Relaxed point defects in Ba3GaN3 (Cmcm)

Each is one defect in a periodic cell, named by the atoms that it adds and removes. Nearby atoms may have rearranged, and its site needn't be the most stable one. Unless it was free, the lattice is the bulk crystal's, which may come from another functional.

One N vacancy (Ba36Ga12N35), relaxed in r2SCAN:
83
Lattice="0 -11.4285 0 0 0 -11.6986 13.6705 17.1428 11.6986" pbc="T T T"
N 2.802 1.659 -7.393
Ba 4.584 -4.462 -7.318
N 1.763 -4.113 -7.333
Ga 0.012 -3.387 -7.328
N 0.014 -1.363 -7.314
Ba 2.595 -1.38 -7.29
Ga 4.552 2.37 -7.338
N 4.556 4.386 -7.329
Ba 1.934 -7.054 -7.149
N 0.029 -10.081 -4.387
Ga 0.002 -8.073 -4.387
N 1.762 -7.335 -4.387
N 4.569 -4.356 -4.387
Ba 1.972 -4.282 -4.387
Ga 4.574 -2.335 -4.387
N 2.828 -1.61 -4.387
N 6.31 -1.61 -4.387
Ba 2.626 1.361 -4.387
Ba 6.536 1.366 -4.387
N 7.398 4.102 -4.387
Ba 4.617 4.485 -4.387
Ba 7.187 7.125 -4.387
Ba 1.934 -7.054 -1.625
Ba 4.584 -4.462 -1.456
N 0.014 -1.363 -1.46
Ba 2.595 -1.38 -1.484
Ba 6.519 -1.361 -1.485
Ba 9.166 1.223 -1.461
N 6.284 1.633 -1.468
Ba 7.196 4.337 -1.488
Ba 11.073 4.338 -1.473
N 7.369 7.339 -1.452
N 10.845 7.307 -1.505
Ga 9.116 8.059 -1.473
Ba 11.764 10.018 -1.454
N 9.125 10.072 -1.473
N 1.763 -4.113 -1.441
Ga 0.012 -3.387 -1.446
N 2.802 1.659 -1.381
Ga 4.552 2.37 -1.436
N 4.556 4.386 -1.445
N 11.938 13.025 -1.445
N 4.568 -4.37 1.462
Ba 2.009 -4.224 1.462
Ga 4.561 -2.337 1.462
N 2.802 -1.632 1.462
N 6.273 -1.595 1.462
Ba 2.574 1.2 1.462
Ba 6.489 1.329 1.462
N 9.077 1.38 1.462
Ga 9.073 3.37 1.462
N 7.323 4.124 1.462
N 10.806 4.094 1.462
Ba 4.744 4.456 1.462
N 13.6 7.01 1.462
Ba 7.194 7.142 1.462
Ba 11.006 7.08 1.462
Ga 13.549 9.079 1.462
N 11.749 9.731 1.462
Ba 9.104 10.2 1.462
Ba 11.73 12.752 1.462
Ba 13.543 15.863 1.462
Ba 6.519 -1.361 4.409
Ba 9.166 1.223 4.386
N 6.284 1.633 4.392
Ba 7.196 4.337 4.412
Ba 11.073 4.338 4.398
Ba 13.667 6.994 4.362
N 7.369 7.339 4.376
N 10.845 7.307 4.43
Ga 9.116 8.059 4.398
Ba 11.764 10.018 4.379
N 9.125 10.072 4.398
N 11.938 13.025 4.37
N 9.144 1.356 7.312
Ga 9.14 3.364 7.312
N 10.879 4.095 7.312
Ba 11.064 7.074 7.312
N 11.941 9.825 7.312
Ba 9.187 10.191 7.312
Ba 11.774 12.793 7.312
Ba 13.65 15.911 7.312
Ba 13.667 6.994 10.261
